Relaxed structures: Pna21 BiInO3(110) on I41/amd BaCu2O2(001)

1 cell of BiInO3(110) on 2 of BaCu2O2(001), with [1-10] along [110]; the film is strained by −1.8% and −3.3% in the plane and +2.4% along its normal. The learned potential PET-MAD placed the film on the substrate, for up to three pairs of terminations. DFT then relaxed up to 6 Å on each side of the interface, with the rest of the substrate held and the rest of the film rigid, and the same atoms of each slab alone.

The interface (16 Ba, 20 Bi, 32 Cu, 20 In and 92 O atoms), relaxed in r2SCAN+rVV10:
180
Lattice="5.6927 5.6927 0 -5.6927 5.6927 0 0 0 56" pbc="T T F"
Ba -2.847 5.625 7.506
Ba 2.846 5.625 7.506
O -0.036 5.711 7.543
O 5.657 5.711 7.543
Cu -0.014 1.822 7.572
Cu -0.014 7.514 7.572
O -2.853 2.892 7.923
O 2.84 2.892 7.923
Cu -1.497 2.895 9.122
Cu 1.48 2.893 9.115
Cu -1.497 8.588 9.122
Cu 1.48 8.586 9.115
Ba -0.005 0.007 10.146
Ba -0.005 5.7 10.146
O -0.005 2.953 10.183
O -2.85 5.698 10.225
O 2.843 5.698 10.225
O -0.005 8.646 10.183
Cu -2.848 4.246 11.37
Cu 2.845 4.246 11.37
Cu -2.848 7.136 11.382
Cu 2.845 7.136 11.382
O -2.846 2.846 12.583
O 2.846 2.846 12.583
Ba 0 2.846 12.686
Ba 0 8.539 12.686
O 0 0 12.79
O 0 5.693 12.79
Cu -4.269 5.693 13.94
Cu -1.423 5.693 13.94
Cu 1.423 5.693 13.94
Cu 4.269 5.693 13.94
O -2.846 5.693 15.089
O 2.846 5.693 15.089
Ba -2.846 2.846 15.193
Ba 2.846 2.846 15.193
O 0 2.846 15.297
O 0 8.539 15.297
Cu 0 1.423 16.447
Cu 0 4.269 16.447
Cu 0 7.116 16.447
Cu 0 9.962 16.447
O 0 0 17.596
O 0 5.693 17.596
Ba -2.846 5.693 17.7
Ba 2.846 5.693 17.7
O -2.846 2.846 17.803
O 2.846 2.846 17.803
Cu -1.423 2.846 18.953
Cu 1.423 2.846 18.953
Cu -1.423 8.539 18.953
Cu 1.423 8.539 18.953
O 0 2.846 20.103
O 0 8.539 20.103
Ba 0 0 20.207
Ba 0 5.693 20.207
O -2.846 5.693 20.31
O 2.846 5.693 20.31
Cu -2.866 4.275 21.488
Cu 2.831 4.279 21.484
Cu -2.873 7.102 21.497
Cu 2.843 7.104 21.491
O 2.798 2.852 22.642
O 2.846 8.534 22.642
Ba 0.03 2.905 22.718
O 5.583 5.754 22.717
Ba -0.057 8.488 22.726
O 0.054 5.695 22.751
Cu -4.266 5.562 23.633
Cu 1.5 5.748 23.828
Cu 4.186 5.692 23.846
Cu -1.316 5.725 24.002
O -2.931 5.282 24.822
O 2.834 5.749 25.089
O -0.8 7.66 25.053
Ba -2.538 2.604 25.271
O 0.165 2.936 25.399
Ba 2.74 3.213 25.414
Cu 0.207 8.582 26.153
Cu -0.52 4.321 26.302
Bi -3.72 5.812 26.742
O 1.418 9.528 27.154
O -1.75 5.285 27.303
Bi 1.211 6.021 27.476
O 2.765 4.46 28.241
O 2.742 7.261 28.344
O -0.106 7.452 28.621
O -3.344 6.985 28.921
In 4.109 5.909 29.188
In 1.433 8.809 29.171
In 1.382 3.086 29.262
In -1.499 5.934 29.279
O 0.413 4.964 29.485
O -0.374 1.954 29.752
O 0.055 10.427 29.782
O -2.824 4.399 30.042
Bi -4.192 5.926 31.023
Bi -1.272 8.742 31.067
O 3.343 5.91 31.211
O 0.895 8.121 31.256
O 1.878 3.384 31.35
O -1.658 6.591 31.385
Bi -1.652 2.655 31.456
Bi 1.169 5.552 31.536
O -0.162 1.336 32.648
O -0.506 4.155 32.646
O -3.605 4.734 32.913
O -0.806 9.554 33.049
In 1.122 2.889 33.358
In -1.723 5.733 33.382
In 3.981 5.74 33.381
In 1.119 8.569 33.359
O 2.999 7.666 33.689
O 2.12 4.771 33.826
O -0.178 7.021 34.124
O -2.989 7.376 34.062
Bi -4.383 5.705 35.247
Bi -1.503 8.553 35.26
O 0.313 2.926 35.408
O -2.173 5.04 35.442
O 4.493 6.015 35.488
O 0.92 9.209 35.523
Bi -1.877 2.527 35.686
Bi 0.967 5.336 35.67
O 2.513 4.014 36.8
O 2.155 6.825 36.867
O -0.931 7.407 37.104
O -3.826 6.534 37.24
In -1.901 5.55 37.55
In 3.795 5.562 37.549
In 0.962 2.72 37.572
In 0.95 8.406 37.574
O -0.02 4.646 37.88
O -0.9 1.751 38.017
O -3.198 4.001 38.316
O -0.316 10.049 38.253
Bi -1.71 8.378 39.438
Bi -4.523 5.533 39.451
O 2.986 5.599 39.6
O 0.5 7.713 39.634
O 1.474 2.995 39.679
O -2.1 6.189 39.714
Bi -2.053 2.316 39.861
Bi 0.796 5.2 39.877
O -0.507 0.994 40.991
O -0.865 3.805 41.058
O -3.951 4.387 41.295
O -1.153 9.207 41.431
In 0.775 2.542 41.74
In 0.772 8.223 41.741
In -2.07 5.386 41.765
In 3.634 5.393 41.764
O 2.653 7.319 42.072
O 1.773 4.424 42.208
O -3.307 7.046 42.45
O -0.436 6.596 42.468
Bi -4.739 5.36 43.582
Bi -1.87 8.245 43.709
O -0.005 2.479 43.783
O -2.545 4.638 43.767
O 4.131 5.608 43.812
O 0.548 8.892 43.868
Bi 0.599 5.055 43.98
Bi 3.504 7.703 44.079
O 2.174 3.667 45.074
O 1.789 6.502 45.179
O -1.144 6.901 45.368
O -4.097 6.152 45.679
In -2.217 5.095 45.811
In 0.636 2.385 45.87
In 0.576 8.103 45.893
In 3.216 5.122 46.23
O 4.739 6.607 46.442
O -0.461 4.202 46.485
O -3.681 3.765 46.71
O -0.757 9.564 46.684
Bi -5.153 5.345 47.477
O 1.187 2.388 47.89
O 2.071 5.32 47.93
Bi 0.473 4.211 48.457

The strained slab of Pna21 BiInO3(110) alone (20 Bi, 20 In and 60 O atoms), relaxed in r2SCAN+rVV10:
100
Lattice="5.6927 5.6927 0 -5.6927 5.6927 0 0 0 35.84" pbc="T T F"
Bi -3.442 6.011 7.037
O -1.609 5.321 7.605
O 1.148 10.108 7.582
Bi 1.106 5.978 8.007
O 2.691 4.501 8.777
O 2.585 7.26 8.815
O -3.437 6.971 8.992
O -0.158 7.458 9.038
In 1.334 8.974 9.299
In -1.617 5.883 9.629
In 4.051 5.928 9.598
In 1.368 3.042 9.671
O 0.308 4.914 9.813
O -0.432 1.955 10.125
O -0.037 10.42 10.326
O -2.869 4.322 10.411
Bi -1.254 8.695 11.415
Bi -4.319 5.929 11.524
O 3.26 5.931 11.614
Bi -1.809 2.719 11.744
O 1.819 3.345 11.718
O -1.698 6.522 11.713
O 0.859 8.077 11.651
Bi 1.108 5.557 11.893
O -0.112 1.21 13.03
O -0.596 4.108 13.011
O -3.66 4.723 13.269
O -0.862 9.542 13.405
In 1.066 2.878 13.714
In -1.779 5.722 13.739
In 3.925 5.728 13.738
In 1.063 8.558 13.715
O 2.944 7.654 14.046
O 2.064 4.759 14.182
O -3.045 7.364 14.419
O -0.234 7.009 14.481
Bi -4.438 5.694 15.604
Bi -1.559 8.541 15.616
O 0.257 2.914 15.765
O -2.229 5.029 15.799
O 4.438 6.003 15.845
O 0.864 9.197 15.88
Bi -1.933 2.516 16.043
Bi 0.911 5.324 16.027
O 2.457 4.003 17.156
O 2.099 6.814 17.223
O -0.987 7.396 17.46
O -3.881 6.522 17.596
In 0.906 2.708 17.929
In -1.957 5.538 17.906
In 3.739 5.55 17.905
In 0.894 8.395 17.93
O -0.076 4.634 18.237
O -0.956 1.739 18.374
O -0.372 10.037 18.61
O -3.254 3.99 18.672
Bi -4.579 5.521 19.807
Bi -1.765 8.367 19.795
O 1.418 2.983 20.036
O 2.93 5.587 19.956
O 0.444 7.702 19.99
O -2.156 6.178 20.071
Bi -2.108 2.305 20.218
Bi 0.74 5.189 20.234
O -0.563 0.983 21.348
O -0.921 3.794 21.414
O -4.007 4.376 21.652
O -1.208 9.195 21.788
In 0.72 2.531 22.097
In -2.126 5.375 22.121
In 3.579 5.381 22.12
In 0.716 8.211 22.098
O 2.597 7.307 22.428
O 1.717 4.412 22.565
O -0.491 6.585 22.824
O -3.362 7.035 22.806
Bi -4.795 5.348 23.939
O -0.061 2.468 24.14
O -2.601 4.627 24.124
Bi -1.926 8.233 24.065
O 4.075 5.597 24.169
O 0.492 8.88 24.225
Bi 0.543 5.043 24.336
Bi 3.449 7.691 24.436
O 2.118 3.656 25.431
O 1.733 6.491 25.536
O -1.2 6.889 25.724
O -4.152 6.14 26.035
In 0.58 2.373 26.227
In -2.273 5.084 26.168
In 0.521 8.092 26.25
In 3.16 5.111 26.586
O -0.516 4.191 26.842
O 4.684 6.596 26.799
O -0.813 9.552 27.041
O -3.737 3.753 27.066
Bi -5.209 5.333 27.834
O 1.132 2.377 28.247
O 2.015 5.308 28.287
Bi 0.418 4.2 28.814

The interface (16 Ba, 20 Bi, 32 Cu, 20 In and 92 O atoms), relaxed in r2SCAN+rVV10:
180
Lattice="5.6927 5.6927 0 -5.6927 5.6927 0 0 0 56" pbc="T T F"
Ba -2.847 5.625 7.59
Ba 2.846 5.625 7.59
O -0.036 5.711 7.626
O 5.657 5.711 7.626
Cu -0.014 1.822 7.655
Cu -0.014 7.514 7.655
O -2.853 2.892 8.006
O 2.84 2.892 8.006
Cu -1.497 2.895 9.205
Cu 1.48 2.893 9.199
Cu -1.497 8.588 9.205
Cu 1.48 8.586 9.199
Ba -0.005 0.007 10.23
Ba -0.005 5.7 10.23
O -0.005 2.953 10.267
O -2.85 5.698 10.308
O 2.843 5.698 10.308
O -0.005 8.646 10.267
Cu -2.848 4.246 11.454
Cu 2.845 4.246 11.454
Cu -2.848 7.136 11.466
Cu 2.845 7.136 11.466
O -2.846 2.846 12.666
O 2.846 2.846 12.666
Ba 0 2.846 12.77
Ba 0 8.539 12.77
O 0 0 12.873
O 0 5.693 12.873
Cu -4.269 5.693 14.023
Cu -1.423 5.693 14.023
Cu 1.423 5.693 14.023
Cu 4.269 5.693 14.023
O -2.846 5.693 15.173
O 2.846 5.693 15.173
Ba -2.846 2.846 15.276
Ba 2.846 2.846 15.276
O 0 2.846 15.38
O 0 8.539 15.38
Cu 0 1.423 16.53
Cu 0 4.269 16.53
Cu 0 7.116 16.53
Cu 0 9.962 16.53
O 0 0 17.68
O 0 5.693 17.68
Ba -2.846 5.693 17.783
Ba 2.846 5.693 17.783
O -2.846 2.846 17.887
O 2.846 2.846 17.887
Cu -1.423 2.846 19.037
Cu 1.423 2.846 19.037
Cu -1.423 8.539 19.037
Cu 1.423 8.539 19.037
O 0 2.846 20.186
O 0 8.539 20.186
Ba 0 0 20.29
Ba 0 5.693 20.29
O -2.846 5.693 20.393
O 2.846 5.693 20.393
Cu 2.844 4.261 21.519
Cu -2.842 4.29 21.59
Cu -2.839 7.103 21.553
Cu 2.842 7.108 21.582
O 2.85 2.851 22.671
O 2.833 8.547 22.742
Ba 0.002 2.821 22.847
O 0.177 5.709 22.805
Ba 0.017 8.586 22.813
O 5.603 5.697 22.857
Cu -1.386 5.622 23.719
Cu -4.193 5.657 23.733
Cu 1.571 5.814 23.987
Cu 4.247 5.804 24.071
O -2.776 5.572 24.872
O 2.883 6.032 25.251
Ba -2.587 8.185 25.25
O 0.204 3.048 25.399
O 0.044 8.747 25.44
Ba 2.577 8.717 25.498
Cu -0.082 5.168 25.61
Cu -0.302 9.18 27.152
Bi 0.193 2.871 27.475
O 0.422 4.99 27.498
O 2.254 2.776 27.603
Bi 2.873 5.496 27.739
O 1.67 7.188 28.573
O 4.342 6.773 28.848
O -0.973 9.638 28.798
In 0.217 5.696 29.484
O -1.586 6.645 29.506
In -2.655 8.385 29.555
In 0.16 11.211 29.641
In 3.078 8.282 29.704
O 2.131 4.687 29.85
O -3.867 4.301 30.057
O 1.291 1.568 30.17
O -1.087 3.996 30.186
Bi -2.429 5.508 31.272
Bi 0.228 8.36 31.499
O 5.058 5.466 31.632
O 2.622 7.608 31.647
O 0.077 6.185 31.737
O -2.076 8.635 31.715
Bi 0.05 2.255 31.898
Bi 2.847 5.195 31.908
O 1.211 3.753 33.024
O -4.179 6.669 33.025
O -1.893 4.324 33.295
O 0.905 9.143 33.431
In -2.859 8.171 33.739
In 2.83 8.159 33.741
In -0.012 5.323 33.764
In 0 11.022 33.763
O -0.982 1.562 34.071
O 3.831 4.36 34.208
O -1.278 6.965 34.444
O 1.533 6.61 34.506
Bi -2.671 5.295 35.629
Bi 0.208 8.142 35.641
O 2.024 2.515 35.79
O -0.461 4.629 35.824
O -3.061 3.106 35.905
O -5.181 5.604 35.87
Bi -0.166 2.117 36.068
Bi 2.679 4.925 36.052
O 3.866 6.415 37.248
O -1.469 9.296 37.182
O 0.78 6.997 37.486
O -2.114 6.123 37.622
In -0.189 5.139 37.932
In -0.186 10.844 37.931
In -3.02 8.002 37.954
In 2.661 7.996 37.955
O 1.691 4.235 38.262
O 0.811 1.34 38.399
O 1.395 9.638 38.635
O -1.487 3.591 38.698
Bi -2.811 5.122 39.833
Bi 0.002 7.968 39.82
O 4.697 5.188 39.982
O 2.212 7.302 40.016
O -0.388 5.779 40.096
O -2.508 8.277 40.061
Bi -0.341 1.906 40.243
Bi 2.507 4.79 40.259
O 0.847 3.395 41.44
O -4.488 6.276 41.373
O -2.24 3.977 41.677
O 0.559 8.796 41.813
In -0.358 4.976 42.147
In -3.206 7.824 42.122
In 2.484 7.812 42.123
In -0.347 10.675 42.145
O 4.364 6.908 42.453
O 3.484 4.013 42.59
O -1.595 6.65 42.719
O 1.133 6.322 42.904
Bi -0.189 7.849 43.867
Bi -2.993 5.011 44.027
O 1.79 2.047 44.162
O 0.154 10.903 44.213
O -0.846 4.424 44.269
O 2.2 8.536 44.265
Bi 2.342 4.556 44.536
Bi -0.356 1.71 44.562
O -1.802 9.016 45.525
O 3.483 6.083 45.735
O -2.568 5.639 46.171
In 2.239 7.724 46.225
In -0.487 10.496 46.27
O 1.316 3.789 46.376
In -0.511 4.629 46.404
O 0.369 6.697 46.381
In -3.339 7.695 46.457
O 0.49 0.929 46.582
O -2.05 3.191 47.212
O 0.903 9.25 47.211
Bi -3.06 4.819 48.128
O -2.274 7.696 48.23
O -0.88 5.222 48.42
Bi -0.306 7.258 48.414

The strained slab of Pna21 BiInO3(110) alone (20 Bi, 20 In and 60 O atoms), relaxed in r2SCAN+rVV10:
100
Lattice="5.6927 5.6927 0 -5.6927 5.6927 0 0 0 34.56" pbc="T T F"
Bi -0.026 3.171 6.798
O 0.688 5.134 6.832
O 1.873 2.528 7.029
Bi 2.969 5.6 7.179
O -1.152 1.245 8.114
O -1.163 9.85 8.11
O 1.789 7.193 8.151
In -2.677 8.444 8.726
O -0.742 3.81 8.817
In 0.256 5.767 8.796
In -5.518 5.534 8.952
O -1.51 6.77 8.982
In -2.527 2.715 9.072
O 2.18 4.733 9.202
O -3.779 4.411 9.45
O -4.207 7.144 9.72
Bi -2.631 5.832 10.691
Bi 0.164 8.378 10.849
O 5.091 5.537 10.983
O 2.896 7.622 11.016
O 0.273 6.216 11.094
O -2.01 8.537 11.113
Bi 2.85 5.32 11.224
Bi 0.059 2.303 11.28
O 1.227 3.768 12.415
O -4.148 6.703 12.384
O -1.862 4.377 12.655
O 0.937 9.197 12.791
In 0.02 5.376 13.125
In -2.828 8.225 13.1
In 2.862 8.213 13.101
In 0.031 11.075 13.124
O -0.951 1.616 13.432
O 3.862 4.414 13.569
O -1.246 7.019 13.805
O 1.564 6.664 13.867
Bi -2.64 5.348 14.99
Bi 0.24 8.195 15.002
O 2.055 2.569 15.151
O -0.43 4.683 15.185
O -5.149 5.658 15.231
O -3.03 3.159 15.266
Bi -0.135 2.17 15.429
Bi 2.71 4.979 15.413
O -1.437 9.35 16.542
O 3.898 6.468 16.609
O 0.811 7.05 16.847
O -2.083 6.177 16.983
In -0.158 5.193 17.293
In 2.693 8.049 17.316
In -2.988 8.056 17.315
In -0.155 10.898 17.291
O 1.722 4.289 17.623
O 0.843 1.394 17.76
O 1.427 9.692 17.996
O -1.455 3.644 18.058
Bi -2.78 5.176 19.193
Bi 0.033 8.021 19.181
O 4.728 5.242 19.342
O 2.243 7.356 19.376
O -2.476 8.331 19.422
O -0.357 5.832 19.457
Bi -0.31 1.959 19.604
Bi 2.538 4.843 19.62
O -4.457 6.33 20.734
O 0.878 3.448 20.8
O -2.208 4.03 21.038
O 0.59 8.85 21.174
In -0.327 5.029 21.507
In -3.175 7.878 21.483
In 2.515 7.866 21.484
In -0.316 10.729 21.506
O 4.395 6.962 21.814
O 3.516 4.067 21.951
O -1.564 6.703 22.08
O 1.165 6.376 22.265
Bi -0.157 7.903 23.227
Bi -2.962 5.064 23.387
O 1.822 2.101 23.523
O -0.815 4.477 23.63
O 2.232 8.589 23.625
O 0.186 10.956 23.573
Bi -0.324 1.763 23.922
Bi 2.374 4.609 23.897
O -1.771 9.07 24.886
O 3.514 6.137 25.096
O -2.537 5.692 25.531
In 2.27 7.778 25.586
In -0.455 10.55 25.631
O 1.347 3.842 25.736
O 0.4 6.751 25.742
In -0.48 4.682 25.765
In -3.308 7.749 25.817
O 0.521 0.983 25.943
O -2.019 3.244 26.572
O 0.934 9.304 26.571
Bi -3.029 4.873 27.489
O -2.243 7.75 27.59
O -0.848 5.276 27.781
Bi -0.275 7.312 27.774

The interface (16 Ba, 20 Bi, 32 Cu, 20 In and 92 O atoms), relaxed in r2SCAN+rVV10:
180
Lattice="5.6927 5.6927 0 -5.6927 5.6927 0 0 0 53.76" pbc="T T F"
Cu -0.014 1.822 6.722
Ba -2.847 5.625 6.657
Ba 2.846 5.625 6.657
O -0.036 5.711 6.693
O 5.657 5.711 6.693
Cu -0.014 7.514 6.722
O -2.853 2.892 7.073
O 2.84 2.892 7.073
Cu -1.497 2.895 8.272
Cu 1.48 2.893 8.266
Cu -1.497 8.588 8.272
Cu 1.48 8.586 8.266
Ba -0.005 0.007 9.297
O -0.005 2.953 9.334
Ba -0.005 5.7 9.297
O -0.005 8.646 9.334
O -2.85 5.698 9.375
O 2.843 5.698 9.375
Cu -2.848 4.246 10.521
Cu 2.845 4.246 10.521
Cu -2.848 7.136 10.533
Cu 2.845 7.136 10.533
O -2.846 2.846 11.733
O 2.846 2.846 11.733
Ba 0 2.846 11.837
Ba 0 8.539 11.837
O 0 0 11.94
O 0 5.693 11.94
Cu -4.269 5.693 13.09
Cu -1.423 5.693 13.09
Cu 1.423 5.693 13.09
Cu 4.269 5.693 13.09
O -2.846 5.693 14.24
O 2.846 5.693 14.24
Ba -2.846 2.846 14.344
Ba 2.846 2.846 14.344
O 0 2.846 14.447
O 0 8.539 14.447
Cu 0 1.423 15.597
Cu 0 4.269 15.597
Cu 0 7.116 15.597
Cu 0 9.962 15.597
O 0 0 16.747
O 0 5.693 16.747
Ba -2.846 5.693 16.85
Ba 2.846 5.693 16.85
O -2.846 2.846 16.954
O 2.846 2.846 16.954
Cu -1.423 2.846 18.104
Cu 1.423 2.846 18.104
Cu -1.423 8.539 18.104
Cu 1.423 8.539 18.104
O 0 2.846 19.253
O 0 8.539 19.253
Ba 0 0 19.357
Ba 0 5.693 19.357
O -2.846 5.693 19.461
O 2.846 5.693 19.461
Cu 2.848 4.274 20.588
Cu -2.845 7.11 20.599
Cu 2.839 7.112 20.648
Cu -2.857 4.278 20.658
O -2.835 8.546 21.717
O 2.807 8.536 21.808
O 0.154 0.159 21.874
O 0.052 5.826 21.86
Ba -0.197 8.556 21.948
Ba 0.166 2.866 21.95
Cu -4.019 5.657 22.869
Cu 1.535 5.659 22.877
Cu 4.368 5.802 22.918
Cu -1.342 5.57 22.966
O 2.944 5.738 24.015
O -2.712 5.197 24.079
Ba 2.475 8.191 24.408
O 0.517 3.003 24.53
O 0.097 9.027 24.616
Cu 0.251 10.836 24.711
Cu 0.053 4.746 24.916
Ba 3.323 3.756 25.601
Bi 0.168 1.866 26.277
Bi -2.717 5.171 26.291
O -0.703 5.726 26.312
O -3.275 7.157 26.35
O -1.621 2.999 27.139
O 1.181 3.371 27.489
O 3.692 5.69 27.694
In -0.193 4.765 28.184
O -1.269 8.625 28.161
In 2.797 7.5 28.306
In -3.059 7.616 28.44
In -0.238 10.436 28.386
O 0.714 0.893 28.659
O -2.079 5.699 28.738
O 1.084 6.302 28.894
O 1.388 9.065 28.887
Bi -0.101 7.781 30.028
Bi 2.696 4.885 30.146
O -0.25 3.904 30.244
O 3.374 7.129 30.342
O 2.341 2.445 30.474
O -0.811 10.27 30.489
Bi 0.154 1.715 30.649
Bi -2.607 4.556 30.594
O -1.321 6.057 31.682
O -4.106 5.755 31.771
O 1.017 8.344 32.008
O 1.891 5.449 32.144
In 0.012 4.544 32.476
In -2.83 7.377 32.452
In 2.874 7.374 32.453
In 0.018 10.225 32.477
O -1.914 3.562 32.784
O 0.981 2.682 32.921
O 4.423 6.077 33.219
O -1.624 8.959 33.157
Bi 0.046 7.565 34.342
Bi 2.892 4.752 34.354
O -2.867 6.568 34.503
O 0.712 9.775 34.537
O -0.263 5.056 34.583
O 2.235 7.175 34.618
Bi 0.416 1.53 34.765
Bi -2.469 4.378 34.781
O 1.738 3.075 35.895
O -1.074 2.717 35.961
O 4.037 5.324 36.199
O -0.783 8.122 36.335
In 0.19 4.357 36.644
In 0.202 10.047 36.645
In -2.661 7.217 36.667
In 3.038 7.205 36.668
O -4.587 6.235 36.975
O -1.692 5.355 37.112
O 1.395 5.939 37.348
O 1.75 8.75 37.411
Bi 3.066 4.545 38.533
Bi 0.219 7.425 38.546
O 0.153 3.548 38.695
O 3.731 6.755 38.729
O -2.936 7.729 38.774
O -0.438 9.848 38.809
Bi 0.551 1.358 38.972
Bi -2.257 4.203 38.956
O -0.936 5.748 40.086
O -3.747 5.39 40.153
O 1.364 7.997 40.39
O 2.237 5.103 40.526
In -2.483 7.03 40.835
In 3.221 7.028 40.836
In 0.358 4.197 40.858
In 0.365 9.878 40.86
O -1.568 3.215 41.166
O 1.328 2.336 41.303
O 4.749 5.701 41.63
O -1.276 8.61 41.553
Bi 3.214 4.403 42.717
O -2.51 6.241 42.836
Bi 0.426 7.267 42.809
O 0.078 4.737 42.89
O 2.596 6.842 43.04
O 0.955 9.445 43.016
Bi 0.767 1.184 43.185
Bi -2.138 4.044 43.194
O -0.723 2.388 44.321
O 2.085 2.758 44.307
O 4.27 4.841 44.771
In 0.464 4.077 44.902
In -2.348 6.752 44.948
O -0.437 7.635 44.963
In 3.448 6.903 45.14
In 0.642 9.854 45.144
O -4.244 6.016 45.235
O -1.415 4.915 45.295
O 1.662 5.532 45.7
O 2.05 8.344 45.778
Bi 3.517 4.336 46.833
Bi 0.648 7.241 46.832
O -0.152 9.343 47.05
O 3.846 6.296 47.13

The strained slab of Pna21 BiInO3(110) alone (20 Bi, 20 In and 60 O atoms), relaxed in r2SCAN+rVV10:
100
Lattice="5.6927 5.6927 0 -5.6927 5.6927 0 0 0 34.56" pbc="T T F"
O -0.795 5.334 6.805
O -3.543 6.81 6.955
Bi -2.724 4.875 7.114
Bi -0.009 1.936 7.228
O 4.089 6.103 8.062
O 1.262 3.41 8.195
O -1.518 3.166 8.37
In -0.107 4.872 8.745
In -2.966 7.694 8.809
O -1.164 8.645 8.808
In -0.284 10.493 9.048
In 2.797 7.505 9.053
O 0.709 0.994 9.226
O -2.154 5.706 9.227
O 1.115 6.375 9.509
O 1.388 9.173 9.612
Bi -0.12 7.85 10.693
O -0.024 4.033 10.926
Bi 2.615 4.759 10.857
O 2.465 2.485 11.049
O 3.478 7.196 11.03
O -0.856 10.227 11.142
Bi 0.188 1.828 11.218
Bi -2.59 4.596 11.19
O -4.082 5.771 12.33
O -1.306 6.102 12.321
O 1.038 8.375 12.639
O 1.911 5.481 12.775
In 0.032 4.576 13.108
In -2.81 7.409 13.084
In 2.895 7.406 13.085
In 0.039 10.257 13.109
O -1.893 3.594 13.416
O 1.002 2.714 13.553
O -1.604 8.991 13.789
O 4.444 6.109 13.851
Bi 2.912 4.784 14.986
Bi 0.067 7.597 14.974
O -2.846 6.6 15.135
O -0.243 5.088 15.215
O 2.256 7.207 15.25
O 0.732 9.807 15.169
Bi 0.436 1.562 15.397
Bi -2.448 4.41 15.413
O 1.758 3.107 16.526
O -1.053 2.749 16.593
O 4.058 5.356 16.831
O -0.762 8.154 16.967
In 0.21 4.389 17.276
In -2.641 7.249 17.299
In 3.059 7.237 17.3
In 0.222 10.079 17.277
O -4.567 6.267 17.607
O -1.671 5.387 17.744
O 1.416 5.971 17.98
O 1.771 8.782 18.042
Bi 3.087 4.577 19.165
Bi 0.239 7.457 19.177
O 0.173 3.58 19.326
O 3.752 6.787 19.36
O -2.916 7.761 19.406
O -0.417 9.88 19.441
Bi 0.572 1.39 19.604
Bi -2.237 4.235 19.588
O -0.915 5.78 20.718
O -3.726 5.422 20.785
O 1.385 8.029 21.022
O 2.258 5.134 21.158
In 0.379 4.229 21.49
In -2.463 7.062 21.467
In 3.242 7.059 21.468
In 0.386 9.91 21.491
O -1.547 3.247 21.798
O 1.348 2.367 21.935
O -1.256 8.642 22.184
O 4.77 5.733 22.262
Bi 3.235 4.435 23.349
Bi 0.446 7.298 23.441
O 0.099 4.769 23.522
O -2.49 6.273 23.467
O 0.976 9.477 23.648
O 2.617 6.874 23.671
Bi 0.788 1.216 23.817
Bi -2.117 4.076 23.826
O 2.106 2.79 24.939
O -0.702 2.42 24.953
O 4.291 4.873 25.403
In 0.484 4.109 25.534
In -2.327 6.784 25.58
O -0.416 7.667 25.595
In 3.468 6.935 25.772
In 0.662 9.886 25.776
O -1.395 4.947 25.927
O -4.223 6.048 25.866
O 1.683 5.564 26.332
O 2.071 8.376 26.41
Bi 3.538 4.368 27.465
Bi 0.668 7.273 27.464
O -0.131 9.375 27.682
O 3.867 6.327 27.762
